Relaxed structures: C2/m BiSe2(10-1) on P-62m CaAgP(10-10)

1 cell of BiSe2(10-1) on 2 of CaAgP(10-10), with [010] along [0001]; the film is strained by +4.1% and +0.3% in the plane and −1.2% along its normal. The learned potential PET-MAD placed the film on the substrate, for up to three pairs of terminations. DFT then relaxed up to 6 Å on each side of the interface, with the rest of the substrate held and the rest of the film rigid, and the same atoms of each slab alone.

The interface (24 Ag, 16 Bi, 24 Ca, 24 P and 32 Se atoms), relaxed in r2SCAN+rVV10:
120
Lattice="4.1728 0 0 0 14.008 0 0 0 60.48" pbc="T T F"
P 0.003 0.016 6.802
Ca 4.172 2.828 6.81
P 0.003 7.02 6.802
Ca 4.172 9.832 6.81
Ag 2.088 5.462 6.951
Ag 2.088 12.466 6.951
Ag 2.083 0.912 8.277
Ag 2.083 7.916 8.277
P 2.087 3.493 8.682
P 2.087 10.497 8.682
Ca 4.172 5.591 9.285
Ca 4.172 12.595 9.285
Ca 4.172 2.028 10.312
Ca 4.172 9.032 10.312
P 2.086 -0.001 10.822
P 2.086 7.003 10.822
Ag 2.086 4.381 11.292
Ag 2.086 11.385 11.292
Ag 2.086 1.744 12.815
P 0 3.502 12.815
Ca 0 6.391 12.815
Ag 2.086 8.747 12.815
P 0 10.506 12.815
Ca 0 13.395 12.815
Ag 2.086 4.381 14.337
Ag 2.086 11.385 14.337
P 2.086 0 14.836
P 2.086 7.004 14.836
Ca 0 2.057 15.317
Ca 0 9.061 15.317
Ca 0 5.559 16.378
Ca 0 12.563 16.378
P 2.086 3.502 16.858
P 2.086 10.506 16.858
Ag 2.086 0.879 17.357
Ag 2.086 7.883 17.357
P 0 0 18.88
Ca 0 2.889 18.88
Ag 2.086 5.245 18.88
P 0 7.004 18.88
Ca 0 9.893 18.88
Ag 2.086 12.249 18.88
Ag 2.086 0.879 20.403
Ag 2.086 7.883 20.403
P 2.086 3.502 20.902
P 2.086 10.506 20.902
Ca 0 5.559 21.382
Ca 0 12.563 21.382
Ca 0 2.057 22.444
Ca 0 9.061 22.444
P 2.086 0 22.924
P 2.086 7.004 22.924
Ag 2.086 4.381 23.423
Ag 2.086 11.385 23.423
Ag 2.089 1.724 24.935
P 0.002 3.503 24.934
Ca 0.001 6.418 24.926
Ca 0.001 13.378 24.931
Ag 2.087 8.754 24.978
P 0.001 10.477 24.984
Ag 2.088 4.366 26.393
Ag 2.088 11.382 26.428
P 2.088 13.978 26.934
P 2.088 7.031 26.965
Ca 0.003 2.015 27.439
Ca 0.002 9.044 27.582
Ca 0.003 5.571 28.358
Ca 0.002 12.499 28.44
P 2.09 3.508 28.905
P 2.089 10.46 29.038
Ag 2.089 0.978 29.433
Ag 2.09 7.803 29.645
Se 0.004 13.941 30.846
Bi 0.006 3.72 31.016
Se 0.005 6.543 31.003
Bi 2.087 11.773 31.402
Se 0.003 9.828 31.979
Se 2.093 4.167 32.968
Se 2.099 1.878 33.608
Se 0.014 9.623 34.348
Bi 2.101 7.472 34.49
Se 0.013 13.174 34.74
Se 0.015 5.608 35.325
Bi 0.015 1.706 35.677
Bi 2.101 12.192 36.598
Se 2.099 8.386 37.024
Se 2.1 0.74 37.554
Bi 0.015 6.495 37.871
Se 2.095 4.298 37.986
Se 0.011 12.055 38.682
Se 0.016 9.882 39.581
Se 2.11 3.615 40.272
Bi 0.016 1.428 40.389
Se 2.101 7.183 40.709
Se 2.105 13.542 41.24
Bi 2.103 9.74 41.662
Bi 0.014 6.109 42.529
Se 0.012 2.303 42.955
Se 0.013 8.664 43.485
Bi 2.102 0.411 43.802
Se 0.008 12.222 43.917
Se 2.098 5.972 44.613
Se 2.102 3.799 45.512
Se 0.023 11.539 46.203
Bi 2.102 9.353 46.32
Se 0.014 1.099 46.64
Se 0.019 7.459 47.171
Bi 0.017 3.656 47.593
Bi 2.101 0.025 48.46
Se 2.103 10.211 48.879
Se 2.069 2.561 49.402
Se 2.122 6.13 49.816
Bi 0.019 8.288 49.794
Se 0.038 13.936 50.574
Se 3.933 11.704 51.339
Se 2.053 5.229 52.007
Bi 4.041 3.007 52.063
Se 2.29 8.899 52.601
Bi 1.892 11.312 53.189
Se 2.001 2.174 53.686

The strained slab of C2/m BiSe2(10-1) alone (16 Bi and 32 Se atoms), relaxed in r2SCAN+rVV10:
48
Lattice="4.1728 0 0 0 14.008 0 0 0 38.4" pbc="T T F"
Se 4.082 13.594 7.583
Bi 4.002 4.567 8.143
Se 0.217 6.976 8.673
Bi 1.958 12.806 9.22
Se 4.135 10.617 9.294
Se 1.871 4.154 10.021
Se 2.149 1.906 10.754
Bi 2.106 7.586 11.496
Se 0.035 9.727 11.497
Se 4.17 13.304 11.912
Se 0.013 5.653 12.392
Bi 0.073 1.827 12.901
Bi 2.107 12.196 13.691
Se 2.105 8.389 14.117
Se 2.106 0.743 14.648
Bi 0.022 6.498 14.965
Se 2.101 4.301 15.079
Se 0.018 12.059 15.775
Se 0.022 9.885 16.675
Se 2.116 3.618 17.365
Bi 0.022 1.432 17.483
Se 2.107 7.186 17.803
Se 2.112 13.546 18.333
Bi 2.11 9.743 18.755
Bi 0.021 6.112 19.622
Se 0.019 2.306 20.048
Se 0.02 8.667 20.578
Bi 2.108 0.414 20.896
Se 0.015 12.226 21.01
Se 2.104 5.975 21.706
Se 2.109 3.802 22.606
Se 0.03 11.542 23.296
Bi 2.109 9.356 23.413
Se 0.021 1.102 23.734
Se 0.026 7.462 24.264
Bi 0.024 3.659 24.686
Bi 2.107 0.029 25.553
Se 2.109 10.214 25.973
Se 2.075 2.564 26.495
Se 2.129 6.133 26.909
Bi 0.026 8.291 26.888
Se 0.045 13.939 27.668
Se 3.94 11.707 28.432
Se 2.06 5.232 29.1
Bi 4.048 3.011 29.156
Se 2.297 8.902 29.695
Bi 1.898 11.316 30.282
Se 2.008 2.177 30.779

The interface (24 Ag, 16 Bi, 24 Ca, 24 P and 32 Se atoms), relaxed in r2SCAN+rVV10:
120
Lattice="4.1728 0 0 0 14.008 0 0 0 60.48" pbc="T T F"
Ca 4.171 1.841 6.617
Ca 4.171 8.846 6.617
P 2.083 0.095 7.069
P 2.083 7.099 7.069
Ag 2.081 4.626 7.704
Ag 2.081 11.63 7.704
P 0 3.505 8.995
Ca 4.17 6.436 9.025
P 0 10.509 8.995
Ca 4.17 13.44 9.025
Ag 2.085 1.778 9.092
Ag 2.085 8.783 9.092
Ag 2.085 4.391 10.607
Ag 2.085 11.395 10.607
P 2.085 0.011 11.11
P 2.085 7.015 11.11
Ca 0 2.057 11.558
Ca 0 9.061 11.558
Ca 0 5.559 12.619
Ca 0 12.563 12.619
P 2.086 3.502 13.099
P 2.086 10.506 13.099
Ag 2.086 0.879 13.598
Ag 2.086 7.883 13.598
P 0 0 15.121
Ca 0 2.889 15.121
Ag 2.086 5.245 15.121
P 0 7.004 15.121
Ca 0 9.893 15.121
Ag 2.086 12.249 15.121
Ag 2.086 0.879 16.644
Ag 2.086 7.883 16.644
P 2.086 3.502 17.143
P 2.086 10.506 17.143
Ca 0 5.559 17.623
Ca 0 12.563 17.623
Ca 0 2.057 18.684
Ca 0 9.061 18.684
P 2.086 0 19.165
P 2.086 7.004 19.165
Ag 2.086 4.381 19.664
Ag 2.086 11.385 19.664
Ag 2.086 1.744 21.186
P 0 3.502 21.186
Ca 0 6.391 21.186
Ag 2.086 8.747 21.186
P 0 10.506 21.186
Ca 0 13.395 21.186
Ag 2.086 4.381 22.709
Ag 2.086 11.385 22.709
P 2.086 0 23.208
P 2.086 7.004 23.208
Ca 0 2.057 23.689
Ca 0 9.061 23.689
Ca 4.171 5.561 24.734
Ca 4.172 12.568 24.754
P 2.09 3.506 25.206
P 2.082 10.508 25.253
Ag 2.087 0.897 25.699
Ag 2.083 7.871 25.718
Ca 0.016 2.929 27.224
Ag 2.079 5.299 27.201
P 4.165 6.971 27.245
Ca 4.162 9.84 27.241
Ag 2.09 12.319 27.202
P 0.007 0.013 27.252
Ag 2.147 1.018 28.644
Ag 2.084 7.96 28.747
P 2.068 10.495 29.069
P 2.117 3.597 29.202
Ca 0.029 5.645 29.837
Ca 4.154 12.511 29.825
Bi 0.453 2.296 30.99
Se 2.016 0.012 31.223
Se 2.145 7.027 31.248
Se 2.196 10.726 31.354
Bi 0.035 8.913 32.435
Se 2.203 2.528 33.107
Se 1.975 4.715 33.959
Se 4.064 10.809 34.545
Bi 1.966 12.955 34.645
Se 4.076 7.328 35.014
Se 4.072 0.913 35.468
Bi 4.094 4.705 35.989
Bi 1.976 8.435 36.798
Se 1.974 12.241 37.224
Se 1.975 5.88 37.754
Bi 4.064 0.125 38.071
Se 1.97 2.321 38.186
Se 4.06 8.572 38.882
Se 4.064 10.745 39.781
Se 1.985 3.005 40.472
Bi 4.064 5.191 40.589
Se 1.976 13.445 40.909
Se 1.981 7.085 41.44
Bi 1.979 10.888 41.862
Bi 4.063 0.51 42.729
Se 4.061 4.317 43.155
Se 4.062 11.963 43.685
Bi 1.977 6.208 44.002
Se 4.057 8.405 44.117
Se 1.973 0.647 44.812
Se 1.978 2.821 45.712
Se 4.072 9.088 46.403
Bi 1.978 11.274 46.52
Se 4.063 5.52 46.84
Se 4.068 13.169 47.371
Bi 4.065 2.963 47.793
Bi 1.976 6.594 48.66
Se 1.978 10.416 49.079
Se 1.944 4.059 49.602
Se 1.998 0.489 50.016
Bi 4.068 12.339 49.994
Se 4.087 6.691 50.774
Se 3.809 8.924 51.539
Se 1.929 1.39 52.207
Bi 3.917 3.612 52.263
Se 2.166 11.728 52.801
Bi 1.767 9.315 53.389
Se 1.877 4.446 53.885

The interface (24 Ag, 16 Bi, 24 Ca, 24 P and 32 Se atoms), relaxed in r2SCAN+rVV10:
120
Lattice="4.1728 0 0 0 14.008 0 0 0 60.48" pbc="T T F"
Ag 2.085 1.207 6.704
Ag 2.085 8.211 6.704
P 2.087 3.642 6.97
P 2.087 10.646 6.97
Ca 0.001 5.488 7.229
Ca 0.001 12.492 7.229
Ca 4.171 2.212 8.512
Ca 4.171 9.216 8.512
P 2.086 6.979 8.913
P 2.086 13.983 8.913
Ag 2.081 4.417 9.46
Ag 2.081 11.421 9.46
Ca 4.172 6.405 10.93
Ca 4.172 13.409 10.93
Ag 2.087 1.753 10.961
P 0.002 3.528 11.027
Ag 2.087 8.757 10.961
P 0.002 10.532 11.027
Ag 2.086 4.381 12.472
Ag 2.086 11.385 12.472
P 2.086 0 12.971
P 2.086 7.004 12.971
Ca 0 2.057 13.451
Ca 0 9.061 13.451
Ca 0 5.559 14.513
Ca 0 12.563 14.513
P 2.086 3.502 14.993
P 2.086 10.506 14.993
Ag 2.086 0.879 15.492
Ag 2.086 7.883 15.492
P 0 0 17.015
Ca 0 2.889 17.015
Ag 2.086 5.245 17.015
P 0 7.004 17.015
Ca 0 9.893 17.015
Ag 2.086 12.249 17.015
Ag 2.086 0.879 18.538
Ag 2.086 7.883 18.538
P 2.086 3.502 19.037
P 2.086 10.506 19.037
Ca 0 5.559 19.517
Ca 0 12.563 19.517
Ca 0 2.057 20.578
Ca 0 9.061 20.578
P 2.086 0 21.058
P 2.086 7.004 21.058
Ag 2.086 4.381 21.558
Ag 2.086 11.385 21.558
Ag 2.086 1.744 23.08
P 0 3.502 23.08
Ca 0 6.391 23.08
Ag 2.086 8.747 23.08
P 0 10.506 23.08
Ca 0 13.395 23.08
Ag 2.085 4.38 24.574
Ag 2.087 11.356 24.583
P 2.086 7.031 25.116
P 2.087 13.994 25.072
Ca 4.171 2.053 25.567
Ca 4.172 9.065 25.636
Ca 4.172 5.558 26.573
Ca 0.002 12.517 26.573
P 2.085 3.51 27.079
P 2.085 10.459 27.192
Ag 2.079 0.936 27.54
Ag 2.084 7.977 27.769
Ag 2.098 12.334 28.83
Ag 2.085 5.388 28.88
P 4.17 0.088 28.979
P 4.171 7.042 29.103
Ca 4.169 2.954 29.175
Ca 4.17 9.987 29.672
Bi 2.055 0.13 31.147
Se 2.083 3.811 31.102
Se 2.075 11.373 31.393
Bi 0.003 6.003 31.553
Se 2.087 8.044 31.976
Se 4.154 13.938 33.137
Se 4.166 2.215 33.737
Se 2.081 8.451 34.334
Bi 4.166 10.612 34.556
Se 2.078 4.896 34.838
Se 2.079 12.466 35.421
Bi 2.077 2.351 35.785
Bi 4.167 5.88 36.686
Se 4.165 9.687 37.112
Se 4.166 3.325 37.642
Bi 2.082 11.578 37.959
Se 4.161 13.775 38.074
Se 2.078 6.017 38.77
Se 2.082 8.191 39.669
Se 0.003 0.45 40.36
Bi 2.082 2.636 40.477
Se 4.167 10.89 40.797
Se 4.172 4.53 41.328
Bi 4.17 8.333 41.75
Bi 2.081 11.964 42.617
Se 2.079 1.762 43.043
Se 2.08 9.409 43.573
Bi 4.168 3.654 43.89
Se 2.075 5.85 44.005
Se 4.164 12.101 44.7
Se 4.168 0.266 45.6
Se 2.09 6.534 46.291
Bi 4.169 8.72 46.408
Se 2.081 2.966 46.728
Se 2.086 10.614 47.259
Bi 2.083 0.409 47.681
Bi 4.167 4.039 48.548
Se 4.169 7.861 48.967
Se 4.135 1.504 49.49
Bi 2.086 9.784 49.882
Se 0.016 11.943 49.904
Se 2.105 4.137 50.662
Se 1.827 6.369 51.427
Se 4.12 12.844 52.095
Bi 1.935 1.057 52.15
Se 0.184 9.174 52.689
Bi 3.958 6.76 53.277
Se 4.067 1.891 53.773
